Relaxed point defects in SrAl2Te4 (P4/nbm)

Each is one defect in a periodic cell, named by the atoms that it adds and removes. Nearby atoms may have rearranged, and its site needn't be the most stable one. Unless it was free, the lattice is the bulk crystal's, which may come from another functional.

Te in place of one Sr atom (Al16Sr7Te33, charge -1, atomic moments summing to 0.6 μB), relaxed in r2SCAN:
56
Lattice="0 0 -13.477 8.3832 8.3832 -6.7385 8.3832 -8.3832 -6.7385" pbc="T T T"
Al 14.561 2.096 -23.618
Te 16.061 0.666 -21.959
Te 11.886 -0.719 -21.907
Te 13.158 3.485 -21.885
Al 10.39 -2.171 -20.292
Al 14.628 2.048 -20.244
Sr 10.477 2.096 -20.216
Te 11.829 -3.577 -18.553
Te 9.03 -0.676 -18.583
Te 13.207 0.584 -18.582
Te 7.751 3.604 -18.578
Te 7.482 -4.742 -18.536
Al 10.418 -2.101 -16.86
Al 14.641 2.005 -16.86
Al 6.317 2.185 -16.858
Te 9.014 -3.548 -15.172
Te 11.878 -0.678 -15.194
Te 3.605 -0.642 -15.214
Te 16.085 0.644 -15.165
Te 7.763 0.696 -15.216
Te 4.873 3.55 -15.165
Te 13.193 3.493 -15.219
Te 9.078 4.87 -15.198
Sr 10.478 -6.286 -13.571
Sr 6.302 -2.124 -13.565
Sr 14.644 -2.073 -13.59
Al 2.184 -2.023 -13.55
Sr 6.318 6.264 -13.593
Al 10.461 -2.106 -13.498
Al 6.306 2.111 -13.531
Sr 10.478 2.097 -13.516
Al 14.653 2.084 -13.529
Te 13.202 0.627 -11.851
Te 7.677 -4.919 -11.833
Te 3.545 -3.517 -11.84
Te 11.884 -3.541 -11.83
Te 9.042 -0.655 -11.847
Te 0.743 -0.616 -11.812
Te 5.09 0.551 -11.809
Te 2.096 2.097 -11.769
Te 7.754 3.565 -11.847
Al 2.157 -2.09 -10.121
Al 10.41 -2.123 -10.127
Al 6.39 2.093 -10.144
Te 8.969 -3.554 -8.478
Te 4.894 3.527 -8.484
Te 3.558 -0.645 -8.429
Te 7.795 0.706 -8.408
Te 9.07 4.91 -8.431
Al 2.112 -2.09 -6.76
Sr 6.272 -2.072 -6.828
Al 6.328 2.145 -6.768
Te 3.535 -3.536 -5.105
Te 0.689 -0.651 -5.096
Te 4.899 0.728 -5.095
Al 2.162 -2.068 -3.389

Te in place of one Sr atom (Al16Sr7Te33, charge -3, atomic moments summing to 0.5 μB), relaxed in r2SCAN:
56
Lattice="0 0 -13.477 8.3832 8.3832 -6.7385 8.3832 -8.3832 -6.7385" pbc="T T T"
Al 14.548 2.155 -23.582
Te 11.888 -0.68 -21.888
Te 16.044 0.697 -21.912
Te 13.137 3.526 -21.84
Al 10.513 -2.18 -20.181
Sr 14.641 -2.113 -20.234
Sr 10.453 2.089 -20.2
Al 14.607 2.093 -20.214
Te 13.14 0.64 -18.609
Te 7.748 3.559 -18.551
Te 9.048 -0.68 -18.543
Te 11.885 4.844 -18.548
Te 7.519 -4.73 -18.449
Te 12.041 -3.392 -18.443
Al 10.403 6.268 -16.873
Al 10.539 -2.035 -16.836
Al 14.537 2.023 -16.849
Al 6.31 2.159 -16.817
Te 3.626 -0.79 -15.256
Te 9.073 -3.509 -15.156
Te 16.025 0.686 -15.212
Te 4.869 3.538 -15.157
Te 13.17 3.53 -15.156
Te 11.901 -0.607 -15.09
Te 7.709 0.666 -15.139
Te 8.993 4.819 -15.147
Sr 10.467 -6.295 -13.476
Sr 6.262 -2.106 -13.476
Al 10.471 -2.081 -13.455
Al 2.136 -2.029 -13.513
Sr 14.722 -2.018 -13.499
Al 6.203 2.067 -13.456
Sr 10.437 2.087 -13.468
Al 10.428 6.245 -13.482
Te 2.015 1.977 -13.293
Te 11.868 4.779 -11.86
Te 7.656 -4.891 -11.783
Te 11.897 -3.524 -11.797
Te 9.019 -0.667 -11.798
Te 0.738 -0.579 -11.831
Te 13.215 0.664 -11.825
Te 7.715 3.506 -11.813
Te 9.043 7.685 -11.783
Te 4.938 0.57 -11.73
Al 10.412 -2.117 -10.072
Al 6.356 2.006 -10.11
Al 10.521 6.208 -10.114
Te 9.074 -3.582 -8.38
Te 3.486 -0.7 -8.395
Te 4.902 3.492 -8.424
Te 9.033 4.854 -8.4
Te 7.776 0.627 -8.346
Al 6.324 -6.246 -6.743
Sr 6.281 -2.133 -6.747
Al 6.322 2.097 -6.726
Te 4.885 0.683 -5.055

Sr in place of one Te atom (Al16Sr9Te31, charge +2), relaxed in r2SCAN:
56
Lattice="0 0 -13.477 8.3832 8.3832 -6.7385 8.3832 -8.3832 -6.7385" pbc="T T T"
Te 11.871 -0.719 -21.728
Sr 10.704 2.338 -20.685
Sr 10.429 -6.327 -20.206
Sr 14.709 -2.044 -20.206
Al 10.537 -2.166 -19.862
Te 7.674 -4.761 -18.625
Te 13.143 0.715 -18.625
Te 11.881 4.866 -18.564
Te 8.97 7.698 -18.551
Te 12.185 -3.802 -18.546
Te 7.927 3.301 -18.466
Sr 8.441 -0.048 -17.996
Al 10.704 -2.321 -17.056
Al 6.33 -6.25 -16.911
Al 14.632 2.055 -16.906
Al 10.408 6.266 -16.87
Al 6.25 2.135 -16.745
Te 9.063 -3.48 -15.303
Te 11.868 -0.68 -15.302
Te 7.707 -7.689 -15.189
Te 4.985 -4.711 -15.246
Te 16.074 0.674 -15.189
Te 13.092 3.402 -15.245
Te 3.543 -0.628 -15.135
Te 4.828 3.557 -15.143
Te 9.011 4.842 -15.138
Te 7.699 0.688 -14.999
Sr 10.415 -6.255 -13.541
Al 6.282 -6.241 -13.521
Al 2.078 -2.055 -13.487
Al 10.493 -2.107 -13.546
Sr 14.641 -2.033 -13.54
Al 14.629 2.104 -13.526
Al 10.438 6.307 -13.488
Sr 6.288 -2.101 -13.378
Sr 10.484 2.1 -13.378
Al 6.21 2.175 -13.368
Te 7.708 -4.852 -11.793
Te 11.925 -3.538 -11.82
Te 9.098 -0.713 -11.793
Te 13.237 0.677 -11.806
Te 4.893 0.617 -11.731
Te 7.769 3.487 -11.728
Al 10.507 -2.125 -10.045
Al 6.354 2.029 -10.038
Te 3.445 -0.626 -8.463
Te 9.009 4.943 -8.466
Te 9.094 -3.494 -8.265
Te 7.826 0.562 -8.307
Te 4.922 3.459 -8.327
Sr 6.053 -2.318 -7.203
Al 6.35 2.037 -6.698
Te 3.517 -3.492 -5.089
Te 0.681 -0.588 -5.074
Te 5.085 0.46 -4.993
Al 2.118 -2.021 -3.393

Sr in place of one Te atom (Al16Sr9Te31, charge +4), relaxed in r2SCAN:
56
Lattice="0 0 -13.477 8.3832 8.3832 -6.7385 8.3832 -8.3832 -6.7385" pbc="T T T"
Te 11.935 -0.62 -22.008
Al 11.093 -2.703 -20.829
Sr 10.592 2.407 -20.56
Sr 10.35 -6.401 -20.264
Sr 14.786 -1.952 -20.266
Te 13.075 0.697 -18.667
Te 7.687 -4.636 -18.646
Te 11.939 -3.614 -18.584
Te 7.808 3.525 -18.511
Te 11.817 4.909 -18.543
Te 8.973 7.792 -18.531
Sr 9.128 -1.22 -17.325
Al 6.324 -6.148 -16.913
Al 14.549 2.064 -16.93
Al 6.262 2.176 -16.879
Al 10.385 6.341 -16.851
Al 11.564 -3.211 -16.039
Te 11.89 -0.753 -15.271
Te 13.044 3.457 -15.269
Te 7.705 -7.608 -15.206
Te 4.929 -4.664 -15.242
Te 15.997 0.705 -15.194
Te 8.984 4.899 -15.153
Te 9.147 -3.682 -15.143
Te 3.513 -0.601 -15.149
Te 7.677 0.766 -15.139
Te 4.793 3.592 -15.148
Al 6.222 -6.218 -13.545
Al 2.032 -2.008 -13.487
Al 10.401 6.363 -13.484
Al 10.441 -2.058 -13.44
Sr 14.717 -1.973 -13.371
Al 6.193 2.19 -13.398
Sr 6.125 -2.066 -13.306
Sr 10.446 2.273 -13.335
Te 8.991 -0.597 -11.86
Te 7.63 -4.84 -11.802
Te 11.927 -3.507 -11.843
Te 4.813 0.684 -11.777
Te 13.231 0.796 -11.817
Te 7.701 3.584 -11.781
Al 10.443 -2.042 -10.234
Al 6.358 2.038 -10.162
Te 9.015 -3.546 -8.548
Te 8.957 4.982 -8.456
Te 3.402 -0.547 -8.45
Te 7.753 0.668 -8.357
Te 4.935 3.45 -8.407
Sr 5.976 -2.203 -7.17
Al 6.216 -6.179 -6.816
Sr 2.022 2.012 -6.559
Al 6.396 2.025 -6.592
Te 3.501 -3.424 -5.085
Te 0.599 -0.598 -5.035
Te 4.982 0.54 -5.015
Al 2.076 -2.007 -3.374

Sr in place of one Te atom (Al16Sr9Te31, charge -2), relaxed in r2SCAN:
56
Lattice="0 0 -13.477 8.3832 8.3832 -6.7385 8.3832 -8.3832 -6.7385" pbc="T T T"
Te 11.961 -0.692 -21.829
Sr 10.591 2.191 -20.684
Sr 10.495 -6.117 -20.062
Sr 14.509 -2.107 -20.06
Al 10.101 -1.71 -19.929
Te 7.978 3.476 -18.859
Te 7.684 -4.765 -18.558
Te 13.145 0.708 -18.561
Te 11.889 4.826 -18.644
Te 9.021 7.696 -18.632
Te 11.739 -3.349 -18.449
Sr 8.121 0.262 -17.961
Al 10.378 6.182 -16.951
Al 6.351 -6.251 -16.834
Al 10.21 -1.834 -16.799
Al 14.634 2.032 -16.832
Al 6.132 2.239 -16.741
Te 4.969 -4.75 -15.17
Te 3.597 -0.596 -15.198
Te 13.13 3.411 -15.171
Te 8.979 4.783 -15.205
Te 7.724 -7.717 -15.133
Te 16.101 0.66 -15.132
Te 9.1 -3.646 -14.977
Te 12.022 -0.72 -14.973
Te 4.75 3.64 -14.887
Te 7.846 0.536 -14.801
Al 2.132 -2.061 -13.581
Al 10.443 6.244 -13.58
Al 6.302 -6.269 -13.455
Al 14.656 2.087 -13.456
Al 10.577 -2.2 -13.391
Al 6.277 2.108 -13.428
Sr 6.432 -2.129 -13.348
Sr 10.51 1.951 -13.348
Te 4.847 0.641 -11.775
Te 7.744 3.537 -11.773
Te 7.732 -4.92 -11.71
Te 12.029 -3.646 -11.698
Te 9.171 -0.789 -11.66
Te 13.3 0.658 -11.719
Al 6.309 2.076 -10.123
Al 10.593 -2.209 -9.967
Te 3.44 -0.733 -8.583
Te 9.11 4.942 -8.587
Te 7.785 0.603 -8.494
Te 4.859 3.526 -8.467
Te 9.073 -3.574 -8.355
Sr 6.194 -2.207 -7.208
Sr 2.16 2.051 -6.766
Al 6.312 2.073 -6.85
Sr 6.331 6.224 -6.765
Te 4.907 0.399 -5.398
Te 3.558 -3.51 -5.162
Te 0.693 -0.639 -5.152
Al 2.202 -1.998 -3.471

Sr in place of one Te atom (Al16Sr9Te31, charge +3, atomic moments summing to 0.3 μB), relaxed in r2SCAN:
56
Lattice="0 0 -13.477 8.3832 8.3832 -6.7385 8.3832 -8.3832 -6.7385" pbc="T T T"
Te 11.878 -0.605 -21.978
Sr 10.598 2.345 -20.595
Al 10.33 -1.961 -20.377
Sr 10.388 -6.275 -20.321
Sr 14.658 -2.004 -20.321
Al 14.596 2.157 -20.275
Te 11.838 -3.451 -18.708
Te 7.68 -4.689 -18.635
Te 13.067 0.707 -18.639
Te 11.832 4.898 -18.562
Te 7.881 3.396 -18.514
Sr 9.389 -0.99 -17.281
Al 6.31 -6.173 -16.908
Al 6.291 2.093 -16.852
Al 14.553 2.072 -16.908
Al 10.396 6.325 -16.866
Al 11.621 -3.239 -16.138
Te 7.679 -7.64 -15.195
Te 4.935 -4.666 -15.237
Te 9.196 -3.651 -15.202
Te 12.044 -0.818 -15.193
Te 3.501 -0.599 -15.17
Te 16.022 0.705 -15.195
Te 13.049 3.447 -15.236
Te 4.842 3.543 -15.227
Te 8.98 4.889 -15.169
Te 7.704 0.679 -15.103
Al 2.048 -2.015 -13.499
Al 6.204 2.183 -13.461
Al 10.401 6.337 -13.498
Al 10.494 -2.111 -13.445
Sr 6.151 -2.061 -13.321
Sr 10.441 2.237 -13.322
Te 9.04 -0.654 -11.864
Te 7.632 -4.849 -11.803
Te 11.943 -3.555 -11.815
Te 0.63 -0.576 -11.808
Te 4.795 0.708 -11.817
Te 13.227 0.753 -11.805
Te 7.68 3.59 -11.815
Te 8.958 7.753 -11.806
Al 10.473 -2.09 -10.174
Al 6.348 2.036 -10.197
Te 8.985 -3.504 -8.515
Te 3.428 -0.588 -8.454
Te 8.97 4.96 -8.457
Te 7.744 0.642 -8.427
Te 4.955 3.431 -8.418
Sr 6.046 -2.217 -7.116
Al 6.227 -6.214 -6.796
Sr 2.021 2.003 -6.597
Al 6.422 1.967 -6.617
Sr 6.384 6.363 -6.594
Te 3.491 -3.448 -5.085
Te 4.987 0.511 -5.042
Al 2.062 -2.012 -3.39

Sr in place of one Te atom (Al16Sr9Te31, charge +1, atomic moments summing to 0.4 μB), relaxed in r2SCAN:
56
Lattice="0 0 -13.477 8.3832 8.3832 -6.7385 8.3832 -8.3832 -6.7385" pbc="T T T"
Te 11.924 -0.718 -21.849
Sr 10.714 2.236 -20.692
Sr 10.44 -6.26 -20.2
Sr 14.644 -2.057 -20.198
Al 10.333 -1.963 -19.964
Te 7.691 -4.763 -18.616
Te 12.009 -3.628 -18.579
Te 13.143 0.699 -18.617
Te 11.894 4.85 -18.564
Te 7.89 3.34 -18.485
Te 9.005 7.702 -18.548
Sr 8.415 -0.019 -18.08
Al 10.55 -2.169 -16.972
Al 6.35 -6.247 -16.89
Al 14.63 2.035 -16.888
Al 10.433 6.258 -16.864
Al 6.238 2.146 -16.753
Te 7.726 -7.698 -15.172
Te 4.985 -4.726 -15.225
Te 9.076 -3.564 -15.171
Te 11.948 -0.694 -15.169
Te 16.082 0.656 -15.172
Te 13.109 3.401 -15.225
Te 3.546 -0.634 -15.138
Te 4.824 3.56 -15.132
Te 9.018 4.838 -15.141
Te 7.698 0.685 -15.023
Al 6.293 -6.256 -13.504
Sr 10.437 -6.264 -13.51
Al 2.097 -2.068 -13.484
Al 10.522 -2.139 -13.511
Sr 14.647 -2.052 -13.509
Al 14.643 2.094 -13.507
Al 10.452 6.285 -13.483
Sr 6.333 -2.124 -13.385
Sr 10.505 2.053 -13.388
Al 6.217 2.168 -13.382
Te 7.711 -4.88 -11.766
Te 11.961 -3.572 -11.805
Te 9.102 -0.718 -11.794
Te 13.261 0.678 -11.776
Te 4.881 0.63 -11.749
Te 7.755 3.502 -11.745
Al 10.527 -2.143 -10.074
Al 6.342 2.041 -10.057
Te 9.035 4.912 -8.453
Te 9.093 -3.547 -8.389
Te 3.481 -0.656 -8.444
Te 4.906 3.476 -8.361
Te 7.815 0.575 -8.338
Sr 6.16 -2.327 -7.207
Al 6.333 2.055 -6.729
Te 3.537 -3.508 -5.087
Te 0.677 -0.623 -5.073
Te 5.049 0.495 -5.013
Al 2.128 -2.045 -3.39

Sr in place of one Te atom (Al16Sr9Te31, charge -1, atomic moments summing to 0.4 μB), relaxed in r2SCAN:
56
Lattice="0 0 -13.477 8.3832 8.3832 -6.7385 8.3832 -8.3832 -6.7385" pbc="T T T"
Te 11.966 -0.694 -21.887
Sr 10.656 2.183 -20.655
Sr 10.484 -6.156 -20.138
Sr 14.547 -2.102 -20.136
Al 10.167 -1.773 -20.002
Te 7.692 -4.763 -18.574
Te 11.815 -3.428 -18.551
Te 13.143 0.695 -18.577
Te 7.855 3.472 -18.635
Te 11.899 4.836 -18.589
Te 9.032 7.712 -18.57
Sr 8.235 0.153 -18.116
Al 10.28 -1.903 -16.878
Al 10.427 6.231 -16.888
Al 6.357 -6.251 -16.846
Al 14.632 2.027 -16.846
Al 6.232 2.147 -16.768
Te 4.968 -4.749 -15.181
Te 3.562 -0.626 -15.16
Te 13.129 3.414 -15.181
Te 9.01 4.82 -15.16
Te 7.726 -7.714 -15.133
Te 16.098 0.657 -15.137
Te 4.824 3.561 -15.084
Te 9.086 -3.63 -15.031
Te 12.006 -0.704 -15.025
Te 7.799 0.583 -14.949
Al 6.297 -6.269 -13.465
Al 2.114 -2.069 -13.512
Al 14.656 2.09 -13.468
Al 10.452 6.266 -13.51
Al 10.534 -2.157 -13.445
Sr 6.405 -2.133 -13.387
Sr 10.512 1.98 -13.389
Al 6.274 2.11 -13.437
Te 4.864 0.644 -11.778
Te 7.743 3.516 -11.776
Te 7.719 -4.908 -11.725
Te 11.978 -3.595 -11.749
Te 9.114 -0.731 -11.721
Te 13.289 0.673 -11.734
Al 6.316 2.068 -10.091
Al 10.541 -2.16 -10.029
Te 3.48 -0.686 -8.48
Te 9.064 4.905 -8.484
Te 9.066 -3.571 -8.409
Te 7.783 0.605 -8.391
Te 4.86 3.524 -8.434
Sr 6.199 -2.269 -7.17
Al 6.281 2.102 -6.788
Sr 2.102 2.095 -6.728
Sr 6.284 6.286 -6.728
Te 4.911 0.524 -5.167
Te 3.547 -3.518 -5.108
Te 0.671 -0.65 -5.091
Al 2.151 -2.045 -3.41

Al in place of one Te atom (Al17Sr8Te31, charge +1), relaxed in r2SCAN:
56
Lattice="0 0 -13.477 8.3832 8.3832 -6.7385 8.3832 -8.3832 -6.7385" pbc="T T T"
Te 12.074 -0.642 -22.127
Sr 10.502 2.183 -20.639
Al 10.467 -1.839 -20.486
Sr 10.455 -6.219 -20.255
Al 14.545 2.125 -20.24
Te 7.718 -4.731 -18.572
Te 11.771 -3.275 -18.596
Te 11.864 4.847 -18.574
Te 13.021 0.656 -18.545
Te 7.875 3.327 -18.54
Al 10.174 -0.518 -18.324
Al 6.329 -6.198 -16.864
Al 10.43 6.265 -16.874
Al 6.35 1.998 -16.837
Al 14.533 2.062 -16.81
Al 10.638 -2.101 -16.463
Te 4.872 -4.742 -15.204
Te 3.498 -0.623 -15.161
Te 16.054 0.695 -15.16
Te 4.898 3.47 -15.18
Te 13.116 3.504 -15.151
Te 9.005 4.838 -15.171
Te 7.668 -7.667 -15.119
Te 7.776 0.583 -15.135
Te 9.072 -3.585 -15.044
Te 12.134 -0.733 -14.851
Al 2.071 -2.063 -13.491
Al 6.317 2.055 -13.484
Sr 6.267 6.25 -13.529
Al 10.412 6.29 -13.495
Al 10.53 -2.172 -13.356
Sr 6.249 -2.069 -13.415
Sr 10.463 2.079 -13.408
Te 7.591 -4.92 -11.761
Te 9.047 -0.693 -11.786
Te 0.646 -0.629 -11.801
Te 4.809 0.705 -11.803
Te 13.286 0.727 -11.77
Te 7.698 3.525 -11.794
Te 11.868 4.882 -11.814
Te 8.981 7.733 -11.816
Te 11.93 -3.666 -11.721
Al 10.509 -2.126 -10.153
Al 6.278 2.084 -10.101
Te 8.991 4.922 -8.453
Te 9.002 -3.451 -8.441
Te 3.455 -0.652 -8.445
Te 7.722 0.594 -8.444
Te 4.878 3.494 -8.373
Sr 6.123 -2.143 -6.934
Al 6.278 -6.228 -6.738
Sr 2.093 2.039 -6.683
Al 6.324 2.026 -6.74
Sr 6.364 6.204 -6.574
Te 4.94 0.553 -5.063
Al 2.072 -2.041 -3.391

Al in place of one Te atom (Al17Sr8Te31, charge +3), relaxed in r2SCAN:
56
Lattice="0 0 -13.477 8.3832 8.3832 -6.7385 8.3832 -8.3832 -6.7385" pbc="T T T"
Te 11.889 -0.6 -21.884
Te 16.046 0.705 -21.946
Sr 10.472 2.313 -20.514
Sr 10.396 -6.285 -20.317
Al 10.46 -1.973 -20.171
Te 12.025 -3.55 -18.67
Te 7.669 -4.76 -18.596
Te 13.221 0.691 -18.572
Te 11.851 4.885 -18.58
Te 7.779 3.46 -18.522
Al 10.958 -0.691 -17.92
Al 6.255 -6.232 -16.921
Al 6.292 2.063 -16.836
Al 14.602 2.126 -16.783
Al 11.405 -3.328 -16.149
Te 11.86 -0.812 -15.325
Te 4.862 -4.732 -15.236
Te 9.069 -3.747 -15.176
Te 3.475 -0.596 -15.178
Te 7.729 0.62 -15.174
Te 16.028 0.679 -15.154
Te 4.837 3.536 -15.224
Te 13.072 3.488 -15.175
Te 9.024 4.864 -15.205
Sr 6.362 6.287 -13.657
Al 6.27 -6.182 -13.601
Al 10.294 -2.15 -13.475
Al 2.045 -2.026 -13.499
Al 6.273 2.108 -13.534
Al 14.604 2.144 -13.492
Al 10.401 6.33 -13.503
Sr 6.131 -2.006 -13.423
Sr 10.378 2.196 -13.385
Te 7.604 -4.85 -11.773
Te 11.867 -3.46 -11.827
Te 0.646 -0.581 -11.794
Te 8.966 -0.645 -11.831
Te 4.786 0.74 -11.828
Te 13.165 0.706 -11.828
Te 7.693 3.562 -11.842
Te 11.832 4.904 -11.81
Te 8.946 7.747 -11.82
Al 6.324 2.074 -10.197
Al 2.06 -2.058 -10.135
Al 10.432 -2.029 -10.108
Te 3.449 -0.591 -8.436
Te 7.667 0.664 -8.397
Te 4.981 3.575 -8.432
Te 8.959 4.957 -8.45
Te 8.972 -3.366 -8.319
Sr 6.036 -2.148 -6.893
Sr 2.025 2.023 -6.586
Al 6.313 2.014 -6.62
Sr 6.391 6.341 -6.553
Te 4.854 0.6 -5.035
Al 2.036 -2.017 -3.392

Al in place of one Te atom (Al17Sr8Te31, charge +5), loosely relaxed in r2SCAN:
56
Lattice="0 0 -13.477 8.3832 8.3832 -6.7385 8.3832 -8.3832 -6.7385" pbc="T T T"
Te 11.954 -0.601 -21.954
Al 11.217 -2.795 -20.889
Sr 10.335 2.379 -20.597
Sr 10.203 -6.496 -20.432
Al 10.347 6.345 -20.262
Te 7.713 -4.784 -18.652
Te 12.968 1.183 -18.633
Te 11.807 4.895 -18.621
Te 12.215 -3.308 -18.455
Te 7.673 3.498 -18.487
Te 8.968 7.769 -18.529
Al 12.63 -0.973 -17.44
Al 6.264 -6.205 -16.962
Al 6.186 2.094 -16.852
Al 11.31 -3.256 -15.918
Te 7.722 -7.654 -15.271
Te 4.863 -4.745 -15.255
Te 15.872 0.643 -15.274
Te 9.086 4.797 -15.254
Te 8.919 -3.673 -15.237
Te 3.396 -0.624 -15.221
Te 7.583 0.717 -15.131
Te 4.685 3.585 -15.081
Te 13.102 3.632 -15.146
Te 11.953 -0.826 -15.005
Sr 6.56 6.292 -13.902
Al 6.406 -6.116 -13.676
Al 14.568 2.151 -13.523
Al 10.397 6.308 -13.514
Sr 6.004 -1.941 -13.431
Al 6.19 2.135 -13.406
Sr 10.373 2.232 -13.386
Al 10.062 -2.379 -13.278
Sr 14.694 -2.055 -13.222
Te 8.861 7.725 -11.872
Te 7.661 -4.756 -11.828
Te 11.819 -3.547 -11.788
Te 8.918 -0.6 -11.824
Te 13.151 0.739 -11.821
Te 4.641 0.791 -11.783
Te 7.665 3.562 -11.787
Te 11.796 4.903 -11.781
Al 10.41 -1.998 -10.167
Al 6.241 2.072 -10.173
Al 10.319 6.345 -10.156
Al 6.23 -6.04 -10.055
Al 2.076 -2.043 -10.15
Te 8.824 4.994 -8.463
Te 8.993 -3.485 -8.436
Te 3.456 -0.612 -8.423
Te 7.6 0.678 -8.371
Te 4.867 3.533 -8.392
Sr 6.067 -2.113 -6.786
Sr 2.001 1.975 -6.644
Al 6.234 2.021 -6.585
Te 4.75 0.623 -4.996

Al in place of one Te atom (Al17Sr8Te31, charge -1), relaxed in r2SCAN:
56
Lattice="0 0 -13.477 8.3832 8.3832 -6.7385 8.3832 -8.3832 -6.7385" pbc="T T T"
Te 16.075 0.646 -21.871
Te 11.804 -0.711 -21.79
Sr 10.447 2.213 -20.322
Sr 10.521 -6.22 -20.202
Sr 14.54 -2.138 -20.201
Al 14.625 2.077 -20.206
Al 10.097 -2.054 -20.05
Te 11.843 -3.528 -18.555
Te 7.708 3.646 -18.579
Te 7.721 -4.831 -18.536
Te 13.171 0.656 -18.527
Al 9.332 -0.16 -18.327
Al 10.355 -2.02 -16.873
Al 6.406 2.109 -16.884
Al 6.302 -6.268 -16.827
Al 14.641 2.06 -16.836
Te 4.872 -4.816 -15.157
Te 3.563 -0.64 -15.169
Te 7.838 0.641 -15.221
Te 4.908 3.476 -15.187
Te 9.048 4.866 -15.161
Te 9.072 -3.595 -15.094
Te 11.983 -0.725 -15.066
Te 16.09 0.658 -15.131
Te 13.212 3.504 -15.146
Al 2.111 -2.054 -13.494
Sr 6.359 -2.115 -13.485
Al 10.515 -2.144 -13.454
Sr 14.632 -2.07 -13.451
Al 6.344 2.046 -13.516
Sr 10.516 2.035 -13.484
Al 14.661 2.091 -13.453
Te 7.693 -4.901 -11.791
Te 3.541 -3.498 -11.821
Te 9.066 -0.7 -11.789
Te 0.683 -0.629 -11.805
Te 4.896 0.631 -11.835
Te 7.744 3.511 -11.831
Te 11.925 -3.573 -11.75
Te 13.242 0.671 -11.746
Al 2.097 -2.089 -10.119
Al 10.48 -2.131 -10.055
Al 6.317 2.07 -10.129
Te 9.021 -3.654 -8.494
Te 3.546 -0.664 -8.427
Te 7.788 0.666 -8.439
Te 4.879 3.493 -8.428
Te 9.032 4.932 -8.45
Sr 6.378 -2.144 -6.914
Al 2.105 -2.097 -6.751
Al 6.371 2.105 -6.766
Sr 2.124 2.089 -6.734
Te 3.554 -3.512 -5.079
Te 0.673 -0.651 -5.084
Te 5.054 0.574 -5.079
Al 2.131 -2.06 -3.396

Al in place of one Te atom (Al17Sr8Te31, charge -3), relaxed in r2SCAN:
56
Lattice="0 0 -13.477 8.3832 8.3832 -6.7385 8.3832 -8.3832 -6.7385" pbc="T T T"
Al 14.693 2.062 -23.559
Te 11.937 -0.67 -21.903
Te 16.122 0.626 -21.861
Sr 10.563 -6.111 -20.216
Sr 14.506 -2.17 -20.207
Sr 10.461 1.932 -20.117
Al 10.153 -1.742 -19.944
Te 11.84 -3.447 -18.566
Te 7.693 3.63 -18.579
Te 7.754 -4.908 -18.508
Al 8.721 -0.284 -18.457
Te 13.294 0.65 -18.504
Al 10.178 -1.811 -17.118
Al 6.418 1.984 -16.959
Te 3.557 -0.68 -15.162
Te 7.794 0.603 -15.204
Te 4.949 3.442 -15.226
Te 9.07 4.844 -15.16
Te 4.888 -4.878 -15.127
Te 9.071 -3.54 -15.146
Te 11.938 -0.679 -15.135
Sr 10.478 -6.212 -13.518
Al 2.126 -2.105 -13.482
Sr 6.389 -2.13 -13.516
Al 10.501 -2.106 -13.515
Sr 14.602 -2.082 -13.518
Al 6.352 2.044 -13.508
Sr 10.527 2.005 -13.524
Al 6.329 -6.298 -13.438
Al 14.697 2.063 -13.446
Te 7.761 -4.856 -11.768
Te 3.569 -3.523 -11.801
Te 11.914 -3.525 -11.795
Te 0.701 -0.661 -11.812
Te 9.07 -0.679 -11.798
Te 4.867 0.65 -11.827
Te 13.252 0.64 -11.771
Te 7.749 3.53 -11.829
Te 11.93 4.829 -11.805
Te 9.055 7.692 -11.811
Al 6.334 -6.297 -10.08
Al 2.122 -2.097 -10.11
Al 6.331 2.069 -10.131
Al 10.499 -2.108 -10.046
Te 7.776 -7.73 -8.389
Te 4.892 -4.874 -8.386
Te 9.059 -3.541 -8.431
Te 3.555 -0.681 -8.41
Te 7.766 0.637 -8.434
Te 4.906 3.487 -8.421
Te 9.071 4.851 -8.416
Al 2.119 -2.114 -6.743
Al 6.37 2.035 -6.728
Sr 6.49 -2.049 -6.612
Te 4.775 0.705 -5.106
Al 2.115 -2.112 -3.376

Al in place of one Te atom (Al17Sr8Te31, charge +2, atomic moments summing to 0.4 μB), loosely relaxed in r2SCAN:
56
Lattice="0 0 -13.477 8.3832 8.3832 -6.7385 8.3832 -8.3832 -6.7385" pbc="T T T"
Te 11.912 -0.586 -21.987
Te 16.039 0.709 -21.918
Sr 10.493 2.241 -20.466
Sr 10.413 -6.244 -20.304
Al 10.294 -1.782 -20.29
Al 14.596 2.148 -20.282
Te 11.898 -3.392 -18.709
Te 7.679 -4.75 -18.586
Te 13.131 0.662 -18.555
Te 11.861 4.881 -18.574
Te 7.784 3.458 -18.53
Al 10.571 -0.706 -17.842
Al 6.269 -6.215 -16.897
Al 10.436 6.308 -16.873
Al 6.302 2.055 -16.843
Al 14.58 2.092 -16.82
Al 11.433 -3.106 -16.191
Te 4.856 -4.746 -15.21
Te 9.135 -3.648 -15.157
Te 3.485 -0.614 -15.182
Te 7.763 0.612 -15.195
Te 16.059 0.696 -15.165
Te 4.857 3.515 -15.2
Te 13.093 3.481 -15.175
Te 9.007 4.863 -15.192
Te 12.078 -0.798 -15.093
Sr 6.299 6.3 -13.613
Al 2.056 -2.042 -13.5
Al 6.301 2.083 -13.535
Al 10.405 6.316 -13.502
Sr 10.397 -6.341 -13.365
Al 10.439 -2.129 -13.43
Sr 6.192 -2.039 -13.447
Sr 10.413 2.155 -13.406
Te 7.602 -4.868 -11.785
Te 11.895 -3.547 -11.771
Te 9.003 -0.658 -11.835
Te 0.653 -0.593 -11.802
Te 4.804 0.708 -11.85
Te 13.208 0.712 -11.81
Te 7.696 3.551 -11.838
Te 11.844 4.891 -11.816
Te 8.955 7.732 -11.82
Al 6.303 2.07 -10.202
Al 10.452 -2.065 -10.128
Te 4.888 3.513 -8.466
Te 8.963 -3.407 -8.404
Te 3.447 -0.611 -8.44
Te 7.673 0.673 -8.407
Te 8.976 4.924 -8.441
Sr 6.071 -2.158 -6.916
Al 6.248 -6.242 -6.754
Al 6.308 2.047 -6.654
Sr 6.377 6.316 -6.563
Te 4.869 0.606 -5.055
Al 2.043 -2.041 -3.391
